Relaxed structures from a DFT study of O on C's site at the stacking fault (4,1) on (0001) in SiC (P63mc); 4H polytype

They can include metastable forms, forms that only their symmetry keeps from distorting, and reference structures, such as a clean host or a free molecule. Many lattices were held, and may come from another functional. Learned potentials proposed many of the starting structures, and made any amorphous part.

A periodic cell with the fault and a point defect at one site (107 C, 1 O and 108 Si atoms), relaxed in r2SCAN:
216
Lattice="9.2277 -5.3276 0 0 10.6552 0 0 0 22.6585" pbc="T T T"
Si 4.619 -2.658 0.004
Si 6.159 0.006 0.017
Si 4.617 2.666 0
Si 7.705 2.658 0.008
Si 0.008 5.329 0.004
Si 3.085 5.33 0.017
Si 6.154 5.344 0.008
O 0.262 0.151 1.771
C 4.614 -2.661 1.895
C 7.704 -2.694 1.885
C 3.088 0.005 1.89
C 6.151 -0.004 1.902
C 4.584 2.647 1.872
C 7.715 2.61 1.865
C 1.548 2.671 1.89
C 0.003 5.326 1.895
C 3.072 5.329 1.902
C 6.117 5.376 1.865
C 1.519 8.019 1.885
Si 1.609 -0.898 2.519
Si 4.629 -0.89 2.524
Si 7.689 -0.883 2.523
Si 0.026 1.842 2.52
Si 3.083 1.78 2.524
Si 9.224 1.773 2.524
Si 1.544 4.453 2.524
Si 3.08 7.1 2.523
Si 6.147 7.101 2.524
Si 6.137 1.825 2.56
Si 4.65 4.402 2.56
Si 7.146 4.125 2.758
C 1.517 -0.876 4.374
C 4.603 -0.898 4.406
C 7.684 -0.901 4.404
C 6.14 1.729 4.439
C 0 1.752 4.374
C 3.072 1.773 4.409
C 9.219 1.774 4.407
C 1.524 4.435 4.406
C 4.568 4.453 4.439
C 3.062 7.105 4.404
C 6.146 7.096 4.407
C 7.711 4.452 4.482
Si 6.143 -1.781 5.038
Si 9.219 -1.781 5.024
Si 1.537 0.887 5.037
Si 7.677 0.874 5.047
Si 6.127 3.537 4.98
Si 9.221 3.551 5.043
Si 1.53 6.211 5.038
Si 4.596 6.211 5.047
Si 7.686 6.21 5.043
Si 3.068 8.874 5.024
Si 4.609 0.872 5.051
Si 3.06 3.555 5.051
C 6.142 -1.779 6.931
C 9.218 -1.788 6.92
C 1.525 0.88 6.926
C 4.598 0.879 6.94
C 7.685 0.881 6.937
C 3.061 3.542 6.94
C 6.131 3.54 6.924
C 9.224 3.543 6.933
C 1.531 6.208 6.931
C 4.606 6.215 6.938
C 7.681 6.216 6.933
C 3.061 8.877 6.92
Si 7.669 4.427 7.542
Si 9.216 -3.559 7.556
Si 4.602 -0.893 7.554
Si 7.681 -0.894 7.553
Si 3.065 1.769 7.56
Si 6.14 1.777 7.552
Si 9.221 1.769 7.558
Si 1.528 4.431 7.554
Si 4.609 4.429 7.552
Si 3.067 7.099 7.553
Si 6.143 7.101 7.558
Si 1.526 9.761 7.556
C 9.222 -3.556 9.443
C 4.605 -0.895 9.444
C 7.684 -0.894 9.443
C 3.067 1.77 9.447
C 6.145 1.769 9.445
C 9.222 1.772 9.446
C 1.528 4.435 9.444
C 4.605 4.436 9.445
C 7.682 4.435 9.438
C 3.068 7.101 9.443
C 6.145 7.1 9.446
C 1.531 9.764 9.444
Si 7.683 -2.669 10.069
Si 3.069 -0.005 10.07
Si 6.145 -0.005 10.067
Si 9.22 -0.004 10.069
Si 1.531 2.66 10.07
Si 4.608 2.66 10.068
Si 7.682 2.66 10.067
Si 3.069 5.323 10.067
Si 6.145 5.322 10.067
Si 9.219 5.322 10.066
Si 1.531 7.988 10.069
Si 4.607 7.986 10.069
C 7.686 -2.667 11.959
C 3.072 -0.003 11.96
C 6.148 -0.004 11.958
C 9.223 -0.003 11.959
C 1.533 2.661 11.959
C 4.61 2.661 11.959
C 7.685 2.661 11.958
C 3.071 5.325 11.958
C 6.148 5.324 11.958
C 9.223 5.325 11.957
C 1.534 7.989 11.959
C 4.609 7.988 11.959
Si 6.148 -1.779 12.582
Si 9.224 -1.778 12.583
Si 1.534 0.885 12.582
Si 4.611 0.885 12.582
Si 7.685 0.886 12.582
Si 3.072 3.549 12.582
Si 6.148 3.549 12.582
Si 9.223 3.549 12.582
Si 1.534 6.213 12.582
Si 4.61 6.212 12.582
Si 7.686 6.212 12.582
Si 3.072 8.877 12.583
C 6.151 -1.777 14.472
C 9.227 -1.777 14.472
C 1.537 0.887 14.472
C 4.614 0.887 14.472
C 7.688 0.887 14.472
C 3.076 3.551 14.472
C 6.151 3.551 14.472
C 9.226 3.551 14.472
C 1.537 6.215 14.472
C 4.613 6.214 14.472
C 7.689 6.214 14.472
C 3.075 8.879 14.472
Si 6.151 -3.553 15.101
Si 9.227 -3.552 15.1
Si 4.613 -0.888 15.1
Si 7.69 -0.888 15.1
Si 3.076 1.775 15.1
Si 6.152 1.776 15.102
Si 1.538 4.439 15.1
Si 4.615 4.439 15.102
Si 7.689 4.439 15.101
Si -0.001 7.103 15.101
Si 3.076 7.103 15.1
Si 1.537 9.766 15.1
C 6.155 -3.551 16.996
C 1.54 -0.887 16.996
C 4.616 -0.886 16.994
C 7.693 -0.887 16.995
C 0.002 1.777 16.996
C 3.078 1.777 16.994
C 6.155 1.779 16.997
C 1.541 4.44 16.995
C 4.619 4.44 16.997
C 7.693 4.441 16.997
C 0.003 7.105 16.996
C 3.079 7.105 16.995
Si 7.693 -4.439 17.624
Si 3.079 -1.774 17.623
Si 6.155 -1.773 17.622
Si 1.541 0.889 17.62
Si 4.618 0.89 17.622
Si 7.693 0.889 17.623
Si 0.003 3.553 17.623
Si 3.08 3.553 17.622
Si 6.158 3.555 17.63
Si 1.542 6.216 17.622
Si 4.616 6.217 17.623
Si 0.003 8.881 17.624
C 7.696 -4.436 19.522
C 3.081 -1.772 19.521
C 6.157 -1.771 19.514
C 1.542 0.89 19.515
C 4.62 0.892 19.515
C 7.695 0.89 19.516
C 0.006 3.554 19.52
C 3.083 3.555 19.515
C 6.164 3.559 19.531
C 1.545 6.218 19.514
C 4.618 6.219 19.516
C 0.006 8.882 19.522
Si 6.154 -3.545 20.137
Si 1.545 -0.884 20.135
Si 4.622 -0.883 20.141
Si 7.694 -0.884 20.143
Si 0.007 1.78 20.135
Si 3.082 1.779 20.134
Si 6.159 1.778 20.146
Si 1.547 4.444 20.141
Si 4.619 4.444 20.146
Si 0.007 7.101 20.137
Si 3.081 7.105 20.143
Si 7.704 4.448 20.154
C 6.156 -3.544 22.018
C 1.548 -0.882 22.04
C 4.623 -0.882 22.026
C 7.696 -0.885 22.03
C 0.011 1.781 22.04
C 3.081 1.779 22.016
C 6.161 1.782 22.028
C 1.548 4.445 22.026
C 4.625 4.445 22.028
C 0.009 7.102 22.018
C 3.081 7.107 22.03
C 7.719 4.457 22.077
Si 0.037 0.021 22.617
Si 7.687 -2.659 22.653
Si 3.098 0.01 22.655
Si 1.558 2.677 22.655
Si 1.54 7.986 22.653

A periodic cell with the fault and a point defect at one site (107 C, 1 O and 108 Si atoms), relaxed in r2SCAN:
216
Lattice="9.2277 -5.3276 0 0 10.6552 0 0 0 22.6585" pbc="T T T"
Si 7.686 -2.672 0.023
Si 6.162 -0.004 0.006
Si 1.529 2.634 0.035
Si 4.62 2.654 0.006
Si 7.696 2.66 0.023
Si 0.003 5.316 0.01
Si 3.085 5.301 0.006
Si 4.619 7.978 0.001
O 0.196 10.074 1.526
C 7.622 -2.582 1.9
C 3.063 -0.005 1.869
C 6.139 0.041 1.897
C 9.218 0.007 1.9
C 1.469 2.613 1.925
C 4.596 2.663 1.896
C 7.697 2.732 1.918
C 3.076 5.29 1.897
C 6.151 5.354 1.878
C 1.58 7.915 1.884
C 4.599 7.995 1.894
Si 6.138 -3.528 2.517
Si 4.616 -0.879 2.513
Si 7.669 -0.847 2.528
Si 3.042 1.774 2.522
Si 6.155 1.818 2.523
Si 9.22 1.785 2.519
Si 1.511 4.413 2.53
Si 4.623 4.433 2.517
Si 7.748 4.609 2.542
Si 3.093 7.057 2.521
Si 1.621 9.66 2.463
Si 9.052 -3.54 2.645
C 1.502 -0.863 4.341
C 6.15 -3.538 4.409
C 4.606 -0.871 4.399
C 7.68 -0.86 4.418
C 3.066 1.785 4.405
C 6.146 1.798 4.41
C 9.225 1.79 4.408
C 1.533 4.456 4.415
C 4.616 4.453 4.406
C 7.7 4.468 4.424
C 3.075 7.111 4.406
C 9.212 -3.482 4.506
Si 3.065 -1.76 5.014
Si 6.147 -1.759 5.04
Si 1.517 0.917 5.032
Si 4.608 0.906 5.034
Si 7.681 0.91 5.043
Si 3.072 3.566 5.037
Si 6.156 3.571 5.035
Si 9.217 3.564 5.034
Si 1.535 6.229 5.038
Si 4.615 6.229 5.042
Si 7.69 -4.414 5.066
Si 9.221 -1.731 5.076
C 3.064 -1.756 6.913
C 6.146 -1.76 6.935
C 1.532 0.899 6.928
C 4.61 0.904 6.928
C 7.684 0.909 6.936
C 3.07 3.566 6.932
C 6.148 3.57 6.932
C 9.226 3.57 6.928
C 1.535 6.232 6.932
C 4.609 6.231 6.934
C 7.678 -4.421 6.953
C 9.221 -1.74 6.962
Si 4.607 -0.872 7.549
Si 3.07 7.12 7.55
Si 6.144 -3.535 7.564
Si 9.222 -3.53 7.558
Si 1.532 -0.871 7.555
Si 7.682 -0.865 7.568
Si 3.07 1.789 7.553
Si 6.146 1.794 7.556
Si 9.225 1.792 7.555
Si 1.536 4.46 7.566
Si 4.61 4.454 7.556
Si 7.685 4.456 7.559
C 6.148 -3.539 9.45
C 1.536 -0.878 9.442
C 4.609 -0.877 9.44
C -0.001 1.788 9.447
C 3.073 1.786 9.442
C 6.148 1.787 9.444
C 9.226 1.787 9.443
C 7.689 4.448 9.446
C 4.612 4.451 9.445
C 3.074 7.117 9.44
C 7.683 -0.874 9.452
C 1.539 4.453 9.451
Si 9.227 -5.317 10.069
Si 4.611 -2.652 10.07
Si 7.688 -2.653 10.072
Si 3.073 0.01 10.068
Si 6.147 0.011 10.071
Si 9.226 0.011 10.072
Si 1.537 2.675 10.071
Si 4.611 2.674 10.069
Si 7.688 2.673 10.07
Si 3.076 5.34 10.071
Si 6.151 5.337 10.07
Si 1.536 8.002 10.069
C 4.614 -2.658 11.959
C 7.691 -2.659 11.96
C 0.001 0.004 11.958
C 3.076 0.005 11.957
C 6.15 0.005 11.959
C 1.539 2.669 11.959
C 4.614 2.669 11.958
C 7.69 2.668 11.959
C 0 5.333 11.96
C 3.078 5.334 11.959
C 6.153 5.332 11.959
C 1.539 7.996 11.957
Si 7.692 -4.436 12.583
Si 3.076 -1.772 12.583
Si 6.153 -1.772 12.583
Si 1.539 0.892 12.583
Si 4.614 0.893 12.583
Si 7.69 0.891 12.583
Si 0.001 3.556 12.583
Si 3.077 3.557 12.583
Si 6.153 3.555 12.582
Si 1.539 6.219 12.583
Si 4.616 6.22 12.583
Si 0.001 8.883 12.582
C 7.693 -4.441 14.47
C 3.079 -1.777 14.471
C 6.156 -1.776 14.471
C 1.541 0.887 14.471
C 4.617 0.888 14.47
C 7.693 0.886 14.471
C 0.004 3.55 14.471
C 3.079 3.551 14.471
C 6.155 3.55 14.47
C 1.541 6.213 14.47
C 4.618 6.214 14.47
C 0.003 8.877 14.47
Si 6.156 -3.553 15.099
Si 1.542 -0.89 15.1
Si 4.619 -0.889 15.098
Si 7.695 -0.891 15.102
Si 0.004 1.774 15.1
Si 3.08 1.774 15.101
Si 6.155 1.773 15.1
Si 1.541 4.437 15.103
Si 4.617 4.437 15.1
Si 7.693 4.438 15.099
Si 0.004 7.1 15.1
Si 3.079 7.1 15.098
C 4.623 -0.893 16.989
C 7.699 -0.896 16.997
C 0.006 1.768 16.994
C 3.082 1.769 16.994
C 6.158 1.768 16.993
C 1.543 4.431 16.997
C 4.62 4.432 16.992
C 7.695 4.432 16.992
C 0.006 7.094 16.992
C 3.082 7.092 16.99
C 6.159 7.097 16.992
C 1.546 9.759 16.993
Si 6.16 -1.783 17.621
Si 1.544 0.882 17.62
Si 4.62 0.881 17.623
Si 7.696 0.88 17.624
Si 0.007 3.54 17.63
Si 3.082 3.544 17.625
Si 6.157 3.542 17.619
Si 1.544 6.206 17.624
Si 4.622 6.206 17.62
Si 7.696 6.208 17.621
Si 0.006 8.869 17.616
Si 3.09 8.867 17.611
C 6.164 -1.787 19.513
C 1.548 0.875 19.515
C 4.621 0.878 19.519
C 7.698 0.876 19.518
C 0.008 3.531 19.531
C 3.083 3.541 19.518
C 6.158 3.537 19.511
C 1.545 6.2 19.52
C 4.627 6.201 19.511
C 7.697 6.203 19.514
C 0.011 8.866 19.508
C 3.1 8.857 19.496
Si 4.628 -0.901 20.135
Si 7.698 -0.9 20.146
Si 3.083 1.768 20.144
Si 6.161 1.765 20.145
Si 4.623 4.427 20.14
Si 7.694 4.424 20.124
Si 0.007 7.091 20.143
Si 3.09 7.084 20.134
Si 6.16 7.094 20.139
Si 1.569 9.742 20.1
Si 0.006 1.751 20.152
Si 1.545 4.423 20.153
C 4.631 -0.901 22.023
C 7.7 -0.902 22.03
C 3.078 1.768 22.032
C 6.162 1.769 22.032
C 1.539 4.413 22.042
C 4.627 4.425 22.025
C 7.694 4.425 22.012
C 0.005 7.094 22.031
C 3.094 7.074 22.018
C 6.159 7.097 22.023
C 1.592 9.725 21.968
C 0.001 1.72 22.073
Si 0.05 10.557 22.536
Si 3.097 -0.011 22.633
Si 1.562 7.953 22.644
Si 6.158 5.327 22.653

A periodic cell with the fault and a point defect at one site (107 C, 1 O and 108 Si atoms), relaxed in r2SCAN:
216
Lattice="9.2277 -5.3276 0 0 10.6552 0 0 0 22.6585" pbc="T T T"
Si 4.615 -2.639 0.001
Si 3.056 0.023 0.017
Si 0 0.233 0.042
Si 4.614 2.688 0.001
Si 7.696 2.702 0.017
Si 6.172 5.351 0.017
Si 1.533 8.029 0.017
C 7.662 -2.637 1.848
C 1.567 2.691 1.848
C 3.007 -0.029 1.918
C 6.119 -0.023 1.892
C 4.609 2.64 1.897
C 7.659 2.576 1.907
C 0 5.304 1.887
C 3.11 5.305 1.892
C 6.222 5.298 1.918
C 1.569 7.904 1.907
C 4.619 7.967 1.897
Si 0 1.768 2.29
O 0 10.009 2.314
Si 6.172 -3.564 2.516
Si 4.593 -0.918 2.527
Si 7.677 -0.896 2.507
Si 6.122 1.726 2.526
Si 3.056 1.764 2.516
Si 1.552 4.432 2.507
Si 4.635 4.41 2.527
Si 0.001 7.056 2.527
Si 3.106 7.053 2.527
Si 7.646 4.269 2.626
Si 1.583 9.596 2.625
C 0 1.695 4.284
C 4.613 -0.922 4.414
C 7.689 -0.92 4.392
C 3.072 1.748 4.401
C 6.142 1.736 4.416
C 1.539 4.408 4.392
C 4.616 4.405 4.413
C 0 7.068 4.413
C 3.086 7.064 4.416
C 6.157 7.076 4.401
C 7.66 4.375 4.468
C 1.568 9.703 4.467
Si 6.157 -1.806 5.034
Si 1.534 0.849 5.01
Si 4.606 0.853 5.042
Si 7.688 0.851 5.04
Si 0 3.491 4.98
Si 3.072 3.522 5.034
Si 1.54 6.179 5.04
Si 4.623 6.181 5.042
Si 7.695 6.177 5.011
Si 6.129 3.503 5.075
Si 0.001 8.833 5.068
Si 3.099 8.831 5.075
C 6.153 -1.8 6.927
C 1.533 0.863 6.914
C 4.609 0.86 6.934
C 7.689 0.861 6.932
C 0 3.513 6.895
C 3.075 3.527 6.927
C 1.539 6.188 6.932
C 4.619 6.188 6.934
C 7.696 6.191 6.914
C 0 8.849 6.949
C 6.143 3.519 6.954
C 3.085 8.847 6.954
Si 7.695 -0.918 7.543
Si 0 1.75 7.545
Si 1.534 4.409 7.543
Si 4.619 -0.913 7.564
Si 6.149 1.745 7.564
Si 3.071 1.752 7.55
Si 4.609 4.415 7.564
Si 7.688 4.417 7.557
Si 0 7.075 7.562
Si 3.08 7.073 7.564
Si 6.158 7.079 7.55
Si 1.54 9.745 7.557
C 4.618 -0.902 9.448
C 7.694 -0.905 9.435
C 0.001 1.762 9.436
C 3.074 1.761 9.439
C 6.152 1.758 9.448
C 1.535 4.423 9.435
C 4.611 4.426 9.448
C 7.689 4.428 9.443
C 0 7.088 9.446
C 3.076 7.086 9.448
C 6.154 7.089 9.439
C 1.54 9.756 9.443
Si 7.692 -2.677 10.066
Si 3.078 -0.011 10.07
Si 6.156 -0.015 10.071
Si 4.613 2.65 10.07
Si 1.537 2.651 10.066
Si 7.69 2.652 10.07
Si 0 5.313 10.068
Si 3.072 5.313 10.071
Si 6.151 5.316 10.07
Si 1.539 7.98 10.07
Si 4.616 7.978 10.07
Si 0 10.645 10.068
C 7.691 -2.666 11.955
C 0 0 11.956
C 3.077 -0.001 11.957
C 6.155 -0.003 11.958
C 1.538 2.662 11.955
C 4.614 2.661 11.957
C 7.69 2.664 11.957
C 0 5.326 11.956
C 3.074 5.325 11.958
C 6.151 5.327 11.957
C 1.538 7.992 11.957
C 4.614 7.989 11.957
Si 7.69 -4.439 12.582
Si 3.077 -1.775 12.583
Si 6.152 -1.776 12.582
Si 1.539 0.889 12.582
Si 4.616 0.888 12.583
Si 7.691 0.89 12.582
Si 0 3.552 12.582
Si 3.076 3.551 12.582
Si 6.152 3.553 12.583
Si 1.538 6.217 12.582
Si 4.613 6.215 12.583
Si 0 8.881 12.582
C 7.69 -4.429 14.47
C 3.076 -1.764 14.47
C 6.151 -1.765 14.469
C 1.539 0.899 14.47
C 4.615 0.899 14.471
C 7.69 0.902 14.469
C 0 3.564 14.469
C 3.078 3.562 14.469
C 6.152 3.564 14.47
C 1.538 6.229 14.469
C 4.613 6.226 14.471
C 0 8.891 14.469
Si 6.151 -3.539 15.101
Si 1.538 -0.875 15.102
Si 4.613 -0.875 15.103
Si 7.687 -0.873 15.096
Si 0 1.789 15.099
Si 3.077 1.789 15.101
Si 6.152 1.791 15.103
Si 1.541 4.455 15.096
Si 4.615 4.452 15.103
Si 7.691 4.453 15.101
Si 0 7.118 15.101
Si 3.076 7.119 15.103
C 6.15 -3.528 16.993
C 1.537 -0.864 16.994
C 4.612 -0.865 16.996
C 7.684 -0.859 16.985
C 0 1.803 16.991
C 3.078 1.799 16.993
C 6.152 1.804 16.996
C 1.544 4.468 16.985
C 4.617 4.463 16.996
C 7.692 4.463 16.994
C 0 7.131 16.994
C 3.076 7.131 16.996
Si 7.688 -4.415 17.62
Si 6.15 -1.751 17.623
Si 3.072 -1.747 17.633
Si 1.54 0.912 17.62
Si 4.616 0.913 17.625
Si 7.69 0.917 17.621
Si 0 3.59 17.602
Si 3.078 3.577 17.623
Si 6.157 3.581 17.632
Si 1.538 6.245 17.621
Si 4.612 6.241 17.625
Si 0 8.908 17.631
C 7.691 -4.402 19.51
C 3.065 -1.733 19.532
C 6.149 -1.743 19.518
C 1.538 0.926 19.51
C 4.618 0.921 19.517
C 7.69 0.93 19.512
C 0 3.615 19.477
C 3.08 3.585 19.518
C 6.163 3.594 19.532
C 4.61 6.249 19.517
C 1.539 6.258 19.512
C 0 8.917 19.528
Si 6.15 -3.522 20.137
Si 4.61 -0.853 20.148
Si 7.689 -0.844 20.125
Si 0 1.845 20.088
Si 3.078 1.805 20.138
Si 6.154 1.815 20.143
Si 1.54 4.484 20.125
Si 4.619 4.474 20.148
Si 0 7.141 20.146
Si 3.074 7.142 20.144
Si 1.52 -0.839 20.171
Si 7.708 4.489 20.171
C 0 1.917 21.924
C 6.149 -3.526 22.025
C 4.605 -0.855 22.038
C 7.679 -0.83 22.011
C 3.079 1.801 22.025
C 6.155 1.819 22.029
C 1.549 4.498 22.01
C 4.624 4.472 22.038
C 0 7.14 22.038
C 3.073 7.147 22.029
C 1.503 -0.822 22.081
C 7.726 4.506 22.081
Si 7.677 -2.601 22.615
Si 1.551 2.727 22.615
Si 6.142 0.037 22.655
Si 0.001 5.358 22.652
Si 3.086 5.364 22.656
